Relaxed surfaces of Ir4Ge3Cs2Ru8Si2Al7 (P4mm)

Miller indices refer to the conventional cell with roughly a = 4.2 Å, c = 25.4 Å. A slab's termination, or an adsorbate's site, needn't be the most stable one. Unless it was free, the lattice is the bulk crystal's, which may come from another functional.

A (001) slab (14 Al, 4 Cs, 6 Ge, 8 Ir, 16 Ru and 4 Si atoms), relaxed in r2SCAN+rVV10 with the first 38 atoms held:
52
Lattice="5.8972 0 0 0 5.8972 0 0 0 42.3881" pbc="T T F"
Si 2.949 0 13.161
Si 0 2.949 13.161
Al 0 0 13.324
Al 2.949 2.949 13.324
Ru 1.474 1.474 14.694
Ru 4.423 1.474 14.694
Ru 1.474 4.423 14.694
Ru 4.423 4.423 14.694
Al 0 0 16.205
Al 2.949 0 16.214
Al 0 2.949 16.214
Al 2.949 2.949 16.205
Ru 1.474 1.474 17.691
Ru 4.423 1.474 17.691
Ru 1.474 4.423 17.691
Ru 4.423 4.423 17.691
Al 0 0 19.198
Al 2.949 0 19.188
Al 0 2.949 19.188
Al 2.949 2.949 19.198
Ru 1.474 1.474 20.69
Ru 4.423 1.474 20.69
Ru 1.474 4.423 20.69
Ru 4.423 4.423 20.69
Al 2.949 0 22.096
Al 0 2.949 22.096
Al 0 0 22.244
Al 2.949 2.949 22.244
Ir 1.474 1.474 23.737
Ir 4.423 1.474 23.737
Ir 1.474 4.423 23.737
Ir 4.423 4.423 23.737
Si 2.949 0 24.852
Si 0 2.949 24.852
Cs 0 0 27.193
Cs 2.949 2.949 27.193
Ge 2.949 0 29.427
Ge 0 2.949 29.427
Cs 2.949 0 8.494
Ge 0 0 10.534
Ge 2.949 2.949 10.534
Ru 1.465 1.484 11.817
Ru 4.433 1.484 11.817
Ru 1.465 4.413 11.817
Ru 4.433 4.413 11.817
Ir 1.476 1.473 30.69
Ir 4.421 1.473 30.69
Ir 1.476 4.424 30.69
Ir 4.421 4.424 30.69
Ge 0 0 31.956
Ge 2.949 2.949 31.956
Cs 0 2.949 33.986

A (102) slab (21 Al, 6 Cs, 9 Ge, 12 Ir, 24 Ru and 6 Si atoms), relaxed in r2SCAN+rVV10 with the first 31 atoms held:
78
Lattice="4.17 0 0 0 27.3126 0 0 0 29.9464" pbc="T T F"
Si 2.085 6.164 12.571
Ru 2.085 13.97 12.885
Ru 0 7.623 13.039
Al 0 15.449 13.359
Al 2.085 9.071 13.503
Ge 2.085 22.926 13.567
Ge 0 3.029 13.755
Ir 2.085 16.871 13.815
Ru 0 10.477 13.954
Ir 0 24.131 13.953
Ru 2.085 4.248 14.146
Al 2.085 11.903 14.411
Al 0 5.682 14.606
Ru 0 13.333 14.87
Cs 0 20.162 14.87
Cs 2.085 0.157 15.024
Ru 2.085 6.987 15.024
Al 2.085 14.672 15.299
Al 0 8.426 15.486
Ir 0 16.234 15.8
Ru 2.085 9.841 15.94
Ir 2.085 23.494 15.939
Ru 0 3.611 16.132
Si 2.085 17.296 16.141
Ge 0 24.699 16.325
Al 0 11.276 16.4
Si 2.085 4.89 16.542
Ru 2.085 12.697 16.855
Ru 0 6.35 17.01
Al 0 14.176 17.33
Al 2.085 7.797 17.474
Ru 0 6.404 8.279
Si 2.085 7.538 8.753
Ru 0 8.99 9.081
Ge 2.085 24.811 9.407
Al 2.085 10.404 9.534
Ge 0 4.424 9.701
Ru 0 11.832 9.959
Ru 2.085 5.568 10.2
Ir 0 25.022 10.333
Al 2.085 13.189 10.442
Cs 2.085 1.299 10.698
Al 0 7.02 10.651
Cs 0 21.549 10.719
Ru 0 14.597 10.874
Ru 2.085 8.322 11.085
Al 2.085 15.944 11.17
Al 0 9.759 11.51
Ir 0 17.356 11.835
Si 2.085 18.384 11.943
Ru 2.085 11.133 11.98
Ir 2.085 24.841 12.046
Ru 0 4.894 12.142
Al 0 12.565 12.421
Ge 0 26.088 12.512
Ge 2.085 21.534 17.38
Ir 2.085 15.594 17.787
Ir 0 22.78 17.843
Ge 0 1.884 17.875
Ru 0 9.192 17.912
Ru 2.085 3.076 18.069
Al 2.085 10.584 18.397
Al 0 4.434 18.746
Ru 0 12.009 18.829
Ru 2.085 5.748 18.978
Al 2.085 13.316 19.242
Cs 0 18.996 19.167
Cs 2.085 26.043 19.157
Al 0 7.164 19.461
Ir 2.085 22.604 19.557
Ir 0 14.913 19.74
Ru 2.085 8.51 19.95
Si 2.085 15.926 20.135
Al 0 9.954 20.355
Ge 0 22.809 20.482
Ru 2.085 11.316 20.838
Al 0 12.781 21.297
Ir 2.085 14.092 21.548

A (101) slab (21 Al, 6 Cs, 9 Ge, 12 Ir, 24 Ru and 6 Si atoms), relaxed in r2SCAN+rVV10 with the first 30 atoms held:
78
Lattice="4.17 0 0 0 26.3403 0 0 0 28.9395" pbc="T T F"
Ge 0 5.121 12.307
Ir 0 18.484 12.338
Ru 2.085 6.385 12.51
Si 2.085 19.585 12.515
Al 0 7.872 12.748
Ru 2.085 9.225 12.965
Al 0 10.717 13.205
Ge 2.085 24.103 13.239
Ru 2.085 12.184 13.44
Ir 0 25.352 13.439
Al 0 13.673 13.678
Ru 2.085 15.146 13.915
Cs 2.085 2.473 13.994
Al 0 16.68 14.161
Ir 2.085 18.154 14.397
Ru 0 6.055 14.569
Si 2.085 7.381 14.781
Cs 0 21.566 14.944
Ru 0 8.895 15.024
Al 2.085 10.396 15.265
Ru 0 11.854 15.498
Ir 2.085 25.022 15.498
Al 2.085 13.333 15.736
Ge 0 26.27 15.698
Ru 0 14.816 15.973
Al 2.085 16.204 16.196
Ge 0 4.461 16.425
Ir 0 17.824 16.456
Ru 2.085 5.725 16.627
Si 2.085 18.925 16.632
Ge 0 6.074 8.112
Al 0 8.716 8.455
Ru 2.085 7.219 8.553
Ge 2.085 25.356 8.844
Ru 2.085 9.972 8.878
Al 0 11.44 9.086
Ru 2.085 12.855 9.267
Cs 2.085 2.979 9.506
Al 0 14.326 9.564
Ru 2.085 15.771 9.744
Ir 0 25.712 9.709
Al 0 17.296 10.005
Ru 0 6.766 10.447
Ir 2.085 18.6 10.403
Cs 0 22.258 10.515
Si 2.085 8.099 10.77
Ru 0 9.567 10.889
Al 2.085 11.084 11.157
Ru 0 12.519 11.389
Ir 2.085 25.779 11.457
Al 2.085 13.989 11.588
Ge 0 0.724 11.713
Ru 0 15.461 11.846
Al 2.085 16.817 12.081
Al 0 7.241 16.856
Ru 2.085 8.599 17.075
Ge 2.085 23.302 17.228
Al 0 10.075 17.349
Ir 0 24.577 17.472
Ru 2.085 11.52 17.552
Al 0 12.994 17.8
Ru 2.085 14.46 18.06
Al 0 15.973 18.203
Cs 2.085 1.697 18.37
Ir 2.085 17.441 18.489
Ru 0 5.573 18.642
Si 2.085 6.816 18.794
Ru 0 8.259 19.161
Ir 2.085 24.646 19.234
Al 2.085 9.739 19.394
Cs 0 20.967 19.409
Ru 0 11.204 19.669
Al 2.085 12.624 19.857
Ru 0 14.063 20.105
Ge 0 24.99 20.095
Al 2.085 15.369 20.493
Ir 0 16.912 20.458
Si 2.085 17.875 20.84

A (001) slab (14 Al, 4 Cs, 6 Ge, 8 Ir, 16 Ru and 4 Si atoms), relaxed in r2SCAN+rVV10 with the first 38 atoms held:
52
Lattice="5.8972 0 0 0 5.8972 0 0 0 42.3881" pbc="T T F"
Ge 0 0 12.954
Ge 2.949 2.949 12.954
Cs 2.949 0 15.196
Cs 0 2.949 15.196
Ge 0 0 17.543
Ge 2.949 2.949 17.543
Ru 1.474 1.474 18.823
Ru 4.423 1.474 18.823
Ru 1.474 4.423 18.823
Ru 4.423 4.423 18.823
Si 2.949 0 20.167
Si 0 2.949 20.167
Al 0 0 20.33
Al 2.949 2.949 20.33
Ru 1.474 1.474 21.699
Ru 4.423 1.474 21.699
Ru 1.474 4.423 21.699
Ru 4.423 4.423 21.699
Al 0 0 23.211
Al 2.949 0 23.22
Al 0 2.949 23.22
Al 2.949 2.949 23.211
Ru 1.474 1.474 24.696
Ru 4.423 1.474 24.696
Ru 1.474 4.423 24.696
Ru 4.423 4.423 24.696
Al 0 0 26.204
Al 2.949 0 26.194
Al 0 2.949 26.194
Al 2.949 2.949 26.204
Ru 1.474 1.474 27.696
Ru 4.423 1.474 27.696
Ru 1.474 4.423 27.696
Ru 4.423 4.423 27.696
Al 2.949 0 29.102
Al 0 2.949 29.102
Al 0 0 29.249
Al 2.949 2.949 29.249
Cs 0 0 8.393
Ge 2.949 0 10.425
Ge 0 2.949 10.425
Ir 1.475 1.475 11.691
Ir 4.422 1.475 11.691
Ir 1.475 4.422 11.691
Ir 4.422 4.422 11.691
Ir 1.468 1.468 30.742
Ir 4.43 1.468 30.742
Ir 1.468 4.43 30.742
Ir 4.43 4.43 30.742
Si 2.949 0 31.862
Si 0 2.949 31.862
Cs 2.949 2.949 33.942

A (113) slab (28 Al, 8 Cs, 12 Ge, 16 Ir, 32 Ru and 8 Si atoms), relaxed in r2SCAN+rVV10 with the first 43 atoms held:
104
Lattice="5.8972 0 0 2.9486 27.4713 0 0 0 27.2101" pbc="T T F"
Ru 1.474 6.281 11.476
Ru 4.423 6.281 11.476
Al 2.949 10.917 11.495
Al 5.897 10.909 11.493
Ru 4.423 15.63 11.541
Ru 7.372 15.63 11.541
Cs 5.897 2.371 11.703
Ir 4.423 26.049 11.97
Ir 7.372 26.049 11.97
Cs 2.949 22.261 12.239
Ru 1.474 9.003 12.402
Ru 4.423 9.003 12.402
Ge 2.949 4.594 12.459
Al 2.949 13.733 12.453
Al 5.897 13.743 12.456
Ir 4.423 18.514 12.522
Ir 7.372 18.514 12.522
Ge 5.897 24.376 12.959
Si 5.897 7.078 13.304
Al 2.949 7.232 13.356
Ru 1.474 11.841 13.367
Ru 4.423 11.841 13.367
Al 2.949 16.486 13.389
Al 5.897 16.626 13.437
Ge 2.949 26.771 13.773
Ru 1.474 5.331 14.267
Ru 4.423 5.331 14.267
Al 2.949 9.96 14.284
Al 5.897 9.968 14.287
Ru 4.423 14.68 14.333
Ru 7.372 14.68 14.333
Si 2.949 19.095 14.277
Cs 2.949 1.422 14.495
Ir 4.423 25.099 14.762
Ir 7.372 25.099 14.762
Cs 5.897 21.311 15.031
Ru 1.474 8.054 15.193
Ru 4.423 8.054 15.193
Al 2.949 12.793 15.248
Al 5.897 12.784 15.245
Ge 5.897 3.645 15.251
Ir 4.423 17.565 15.314
Ir 7.372 17.565 15.314
Ge 5.897 0.525 8.151
Cs 2.949 3.296 8.608
Ru 1.687 7.473 8.838
Ru 4.21 7.473 8.838
Al 2.949 11.793 8.829
Ru 4.442 16.704 8.806
Ru 7.352 16.704 8.806
Al 5.897 11.649 8.887
Si 2.949 20.76 8.893
Cs 5.897 23.273 8.882
Ir 4.622 26.939 9.387
Ir 7.172 26.939 9.387
Ge 5.897 5.774 9.515
Ru 1.58 9.853 9.563
Ru 4.317 9.853 9.563
Al 2.949 14.791 9.635
Al 5.897 14.766 9.631
Ir 4.425 19.247 9.695
Ir 7.369 19.247 9.695
Ge 2.949 25.272 10.148
Ru 1.466 12.857 10.463
Ru 4.431 12.857 10.463
Al 5.897 8.19 10.61
Al 5.897 17.374 10.673
Al 2.949 17.514 10.711
Si 2.949 8.017 10.76
Ge 2.949 0.425 11.249
Si 5.897 20.022 11.347
Ge 2.949 23.252 15.488
Si 2.949 6.177 16.085
Al 5.897 6.357 16.149
Ru 1.474 10.911 16.15
Ru 4.423 10.911 16.15
Al 5.897 15.479 16.201
Al 2.949 15.591 16.161
Ge 5.897 25.892 16.58
Al 2.949 9.08 16.964
Al 5.897 9.077 16.984
Ru 1.469 4.45 17.078
Ru 4.428 4.45 17.078
Si 5.897 18.131 17.102
Ru 1.475 13.632 17.255
Ru 4.422 13.632 17.255
Ir 4.223 24.223 17.344
Ir 7.572 24.223 17.344
Cs 5.897 0.353 17.842
Ge 2.949 2.825 17.959
Ru 1.49 7.274 18.03
Ru 4.407 7.274 18.03
Al 2.949 11.716 18.047
Ir 4.375 16.55 17.97
Ir 7.42 16.55 17.97
Al 5.897 11.704 18.056
Cs 2.949 20.398 18.214
Si 5.897 5.509 18.607
Ge 5.897 23.178 18.588
Al 2.949 5.494 18.824
Ru 1.503 9.763 18.892
Ru 4.394 9.763 18.892
Al 2.949 14.719 18.893
Al 5.897 14.842 18.861

A (103) slab (21 Al, 6 Cs, 9 Ge, 12 Ir, 24 Ru and 6 Si atoms), relaxed in r2SCAN+rVV10 with the first 44 atoms held:
78
Lattice="4.17 0 0 0 28.8603 0 0 0 30.941" pbc="T T F"
Si 2.085 4.929 12.53
Ru 2.085 9.915 12.615
Al 2.085 14.789 12.645
Ir 0 24.343 12.614
Cs 0 20.285 12.975
Ru 0 6.311 13.194
Ge 0 1.662 13.272
Al 0 11.274 13.268
Ir 0 16.267 13.356
Ru 2.085 2.815 13.827
Si 2.085 17.272 13.84
Al 2.085 7.681 13.853
Ru 2.085 12.618 13.915
Cs 2.085 27.502 14.133
Al 0 4.173 14.48
Ru 0 9.012 14.494
Ir 2.085 23.439 14.492
Al 0 14.018 14.588
Ge 0 24.579 15.041
Ru 2.085 5.407 15.073
Al 2.085 10.361 15.143
Ir 2.085 15.364 15.235
Ru 0 1.911 15.706
Al 0 6.769 15.729
Ru 0 11.714 15.794
Ge 2.085 21.395 15.823
Si 2.085 3.122 16.288
Ru 2.085 8.108 16.373
Al 2.085 12.981 16.403
Ir 0 22.536 16.371
Cs 0 18.478 16.733
Ru 0 4.503 16.952
Al 0 9.466 17.026
Ge 0 28.714 17.03
Ir 0 14.46 17.114
Ru 2.085 1.008 17.585
Al 2.085 5.873 17.611
Si 2.085 15.465 17.598
Ru 2.085 10.811 17.673
Cs 2.085 25.695 17.891
Al 0 2.365 18.238
Ru 0 7.204 18.251
Al 0 12.211 18.346
Ir 2.085 21.632 18.25
Ru 0 5.775 8.307
Si 2.085 6.827 8.933
Ge 0 3.62 9.437
Ru 0 8.218 9.46
Ru 2.085 4.675 10.092
Al 2.085 9.552 10.099
Cs 2.085 0.587 10.18
Al 0 6.047 10.745
Ru 0 10.908 10.728
Ge 0 26.293 10.873
Ru 2.085 7.27 11.352
Al 2.085 12.188 11.4
Ir 2.085 25.528 11.354
Ru 0 3.734 11.925
Al 0 8.633 11.971
Ru 0 13.551 12.033
Ge 2.085 23.192 12.054
Ru 2.085 3.603 18.795
Ge 0 22.818 18.804
Al 2.085 8.506 18.914
Ir 2.085 13.551 18.994
Al 0 4.961 19.475
Ru 0 9.858 19.536
Ir 0 20.477 19.496
Ge 2.085 19.718 20.02
Al 2.085 11.091 20.122
Ru 2.085 6.233 20.159
Cs 0 16.563 20.687
Al 0 7.608 20.767
Ir 0 12.604 20.837
Ru 2.085 8.89 21.433
Si 2.085 13.552 21.371
Al 0 10.276 22.087
Ir 2.085 11.542 22.512

A (100) slab (21 Al, 6 Cs, 9 Ge, 12 Ir, 24 Ru and 6 Si atoms), relaxed in r2SCAN+rVV10 with the first 26 atoms held:
78
Lattice="4.17 0 0 0 26.0081 0 0 0 26.8049" pbc="T T F"
Ir 2.085 0.002 12.36
Ge 0 1.266 12.36
Ge 0 5.855 12.36
Ru 2.085 7.135 12.36
Al 0 8.642 12.36
Ru 2.085 10.011 12.36
Al 0 11.523 12.36
Ru 2.085 13.008 12.36
Al 0 14.516 12.36
Ru 2.085 16.008 12.36
Al 0 17.561 12.36
Ir 2.085 19.054 12.36
Cs 0 22.51 12.36
Ir 0 0.002 14.445
Cs 2.085 3.507 14.445
Ru 0 7.135 14.445
Si 2.085 8.479 14.445
Ru 0 10.011 14.445
Al 2.085 11.531 14.445
Ru 0 13.008 14.445
Al 2.085 14.506 14.445
Ru 0 16.008 14.445
Al 2.085 17.414 14.445
Ir 0 19.054 14.445
Si 2.085 20.169 14.445
Ge 2.085 24.745 14.445
Ge 0 0.652 7.799
Ge 0 6.163 8.047
Al 0 8.814 7.973
Cs 0 22.649 7.976
Ru 2.085 13.011 8.133
Ru 2.085 15.959 8.145
Ru 2.085 10.115 8.205
Al 0 11.591 8.176
Al 0 14.508 8.192
Al 0 17.51 8.168
Ru 2.085 7.357 8.311
Ir 2.085 18.849 8.341
Ir 2.085 0.144 8.585
Cs 2.085 3.433 9.951
Al 2.085 14.495 10.249
Ru 0 7.194 10.26
Ru 0 10.024 10.254
Al 2.085 11.562 10.283
Ru 0 13.014 10.282
Ru 0 15.988 10.267
Al 2.085 17.361 10.284
Ir 0 19.053 10.305
Si 2.085 20.153 10.254
Ir 0 25.892 10.33
Si 2.085 8.552 10.374
Ge 2.085 24.567 10.401
Ge 0 1.431 16.404
Ir 2.085 0.104 16.481
Ru 2.085 7.138 16.508
Al 0 8.679 16.52
Ru 2.085 10.051 16.519
Al 0 11.552 16.549
Ru 2.085 13.007 16.525
Al 0 14.501 16.534
Al 0 17.504 16.463
Ir 2.085 18.994 16.515
Ge 0 5.891 16.615
Ru 2.085 15.987 16.562
Cs 0 22.532 16.864
Ir 0 25.847 18.219
Si 2.085 8.571 18.489
Ir 0 18.777 18.547
Ru 0 7.341 18.575
Ru 0 10.063 18.629
Al 2.085 11.549 18.629
Al 2.085 14.46 18.629
Ru 0 15.915 18.645
Ru 0 13.035 18.666
Cs 2.085 3.237 18.832
Al 2.085 17.261 18.825
Si 2.085 19.785 18.773
Ge 2.085 25.325 19.004

A (114) slab (28 Al, 8 Cs, 12 Ge, 16 Ir, 32 Ru and 8 Si atoms), relaxed in r2SCAN+rVV10 with the first 40 atoms held:
104
Lattice="5.8972 0 0 0 28.5575 0 0 0 26.9126" pbc="T T F"
Si 2.949 5.286 11.585
Al 0 5.435 11.652
Ir 1.474 16.744 11.925
Ir 4.423 16.744 11.925
Cs 0 20.501 12.009
Ru 1.474 10.02 12.113
Ru 4.423 10.02 12.113
Ir 1.474 24.297 12.112
Ir 4.423 24.297 12.112
Cs 0 28.098 12.217
Ru 1.474 3.454 12.373
Ru 4.423 3.454 12.373
Al 0 14.641 12.59
Al 2.949 14.776 12.651
Al 0 8.059 12.842
Al 2.949 8.066 12.846
Ge 2.949 22.536 12.932
Ge 2.949 1.679 13.187
Ru 1.474 12.752 13.352
Ru 4.423 12.752 13.352
Ru 1.474 6.073 13.561
Ru 4.423 6.073 13.561
Si 0 17.151 13.728
Ge 0 24.84 13.977
Al 0 10.784 14.078
Al 2.949 10.775 14.074
Si 0 4.068 14.27
Al 2.949 4.217 14.338
Ir 1.474 15.527 14.61
Ir 4.423 15.527 14.61
Cs 2.949 19.283 14.695
Ru 1.474 8.803 14.799
Ru 4.423 8.803 14.799
Ir 1.474 23.079 14.797
Ir 4.423 23.079 14.797
Cs 2.949 26.881 14.903
Ru 1.474 2.236 15.058
Ru 4.423 2.236 15.058
Al 2.949 13.423 15.275
Al 0 13.558 15.336
Ru 1.338 8.601 8.323
Ru 4.559 8.601 8.323
Si 0 19.116 8.337
Ge 0 26.565 8.483
Al 0 13.038 8.831
Al 2.949 12.979 8.84
Cs 2.949 21.799 8.775
Al 2.949 6.769 8.855
Si 0 6.59 9.114
Cs 2.949 0.701 9.181
Ru 1.447 11.08 9.335
Ru 4.45 11.08 9.335
Ir 1.608 17.894 9.356
Ir 4.289 17.894 9.356
Ir 1.676 25.416 9.627
Ir 4.221 25.416 9.627
Ru 1.564 4.769 9.689
Ru 4.333 4.769 9.689
Al 2.949 15.795 9.743
Al 0 16.046 9.96
Al 2.949 9.242 10.212
Ge 0 23.682 10.225
Al 0 9.228 10.308
Ge 0 2.998 10.414
Ru 1.473 13.992 10.571
Ru 4.424 13.992 10.571
Ru 1.503 7.291 10.909
Ru 4.394 7.291 10.909
Si 2.949 18.458 11.201
Al 0 11.972 11.368
Al 2.949 11.98 11.366
Ge 2.949 26.206 11.571
Ge 0 21.165 15.335
Al 2.949 6.868 15.538
Al 0 6.88 15.558
Ge 0 0.406 15.844
Ru 1.461 11.536 16.034
Ru 4.437 11.536 16.034
Ru 1.486 4.852 16.34
Ru 4.411 4.852 16.34
Si 2.949 15.809 16.503
Al 2.949 9.632 16.617
Al 0 9.609 16.693
Ge 2.949 23.696 16.685
Si 2.949 2.799 16.854
Al 0 3.127 17.215
Ir 1.404 14.175 17.24
Ir 4.493 14.175 17.24
Ir 1.273 21.957 17.278
Ir 4.624 21.957 17.278
Ru 1.51 7.762 17.576
Ru 4.388 7.762 17.576
Ru 1.391 1.145 17.674
Ru 4.506 1.145 17.674
Cs 0 18.029 17.757
Al 2.949 12.298 17.969
Al 2.949 5.829 18.091
Al 0 5.885 18.07
Al 0 12.101 18.063
Cs 0 25.499 18.144
Ge 2.949 20.808 18.422
Ge 2.949 28.154 18.46
Ru 1.594 10.152 18.628
Ru 4.304 10.152 18.628

A (112) slab (28 Al, 8 Cs, 12 Ge, 16 Ir, 32 Ru and 8 Si atoms), relaxed in r2SCAN+rVV10 with the first 42 atoms held:
104
Lattice="5.8972 0 0 0 26.6683 0 0 0 28.7501" pbc="T T F"
Ge 0 4.406 12.22
Ru 1.474 11.708 12.364
Ru 4.423 11.708 12.364
Ir 1.474 25.04 12.364
Ir 4.423 25.04 12.364
Si 0 19.018 12.51
Si 2.949 6.965 12.8
Al 0 7.124 12.836
Ru 1.474 14.633 13.028
Ru 4.423 14.633 13.028
Cs 2.949 21.301 13.028
Al 0 9.934 13.474
Al 2.949 9.942 13.476
Ge 0 23.48 13.522
Ir 1.474 17.605 13.701
Ir 4.423 17.605 13.701
Ru 1.474 5.329 13.941
Ru 4.423 5.329 13.941
Al 2.949 12.843 14.133
Al 0 12.852 14.135
Ge 2.949 25.947 14.081
Cs 0 1.465 14.577
Ru 1.474 8.133 14.577
Ru 4.423 8.133 14.577
Al 2.949 15.678 14.776
Al 0 15.822 14.809
Ge 2.949 3.754 15.096
Ru 1.474 11.056 15.24
Ru 4.423 11.056 15.24
Ir 1.474 24.388 15.239
Ir 4.423 24.388 15.239
Si 2.949 18.366 15.386
Si 0 6.313 15.676
Al 2.949 6.472 15.712
Ru 1.474 13.981 15.903
Ru 4.423 13.981 15.903
Cs 0 20.649 15.903
Al 2.949 9.282 16.349
Al 0 9.29 16.351
Ge 2.949 22.828 16.397
Ir 1.474 16.952 16.577
Ir 4.423 16.952 16.577
Ru 1.273 7.014 8.332
Ru 4.624 7.014 8.332
Ge 2.949 26.583 8.373
Cs 0 2.719 8.515
Ru 1.228 9.443 8.89
Ru 4.669 9.443 8.89
Ge 2.949 5.339 9.11
Ru 1.702 12.505 9.516
Ru 4.195 12.505 9.516
Cs 0 21.932 9.576
Si 2.949 19.25 9.743
Ir 1.275 25.655 9.71
Ir 4.622 25.655 9.71
Al 2.949 7.865 9.981
Ru 1.62 15.041 10.106
Ru 4.277 15.041 10.106
Si 0 7.634 10.213
Al 2.949 10.565 10.58
Al 0 10.756 10.634
Ge 2.949 24.064 10.629
Ir 1.375 18.073 10.85
Ir 4.522 18.073 10.85
Ru 1.507 5.977 11.047
Ru 4.391 5.977 11.047
Al 0 13.464 11.27
Al 2.949 13.464 11.446
Ge 0 0.142 11.457
Cs 2.949 2.155 11.634
Ru 1.477 8.825 11.712
Ru 4.42 8.825 11.712
Al 0 16.161 11.754
Al 2.949 16.447 11.93
Ru 1.454 4.629 16.81
Ru 4.443 4.629 16.81
Ge 0 25.438 16.912
Al 0 12.195 17.018
Al 2.949 12.205 17.019
Ru 1.465 7.445 17.556
Ru 4.432 7.445 17.556
Al 2.949 15.113 17.611
Al 0 15.014 17.651
Ge 0 3.074 17.878
Ir 1.651 24.014 18.036
Ir 4.247 24.014 18.036
Cs 2.949 0.821 18.097
Si 2.949 5.702 18.219
Ru 1.474 10.392 18.224
Ru 4.423 10.392 18.224
Si 0 17.735 18.286
Al 0 5.756 18.493
Ru 1.477 13.327 18.902
Ru 4.42 13.327 18.902
Al 0 8.674 19.109
Al 2.949 8.676 19.091
Cs 2.949 20.167 19.196
Ir 1.519 16.254 19.325
Ir 4.378 16.254 19.325
Ge 0 22.955 19.322
Al 0 11.598 19.764
Al 2.949 11.594 19.767
Al 2.949 14.561 20.449
Al 0 14.68 20.409
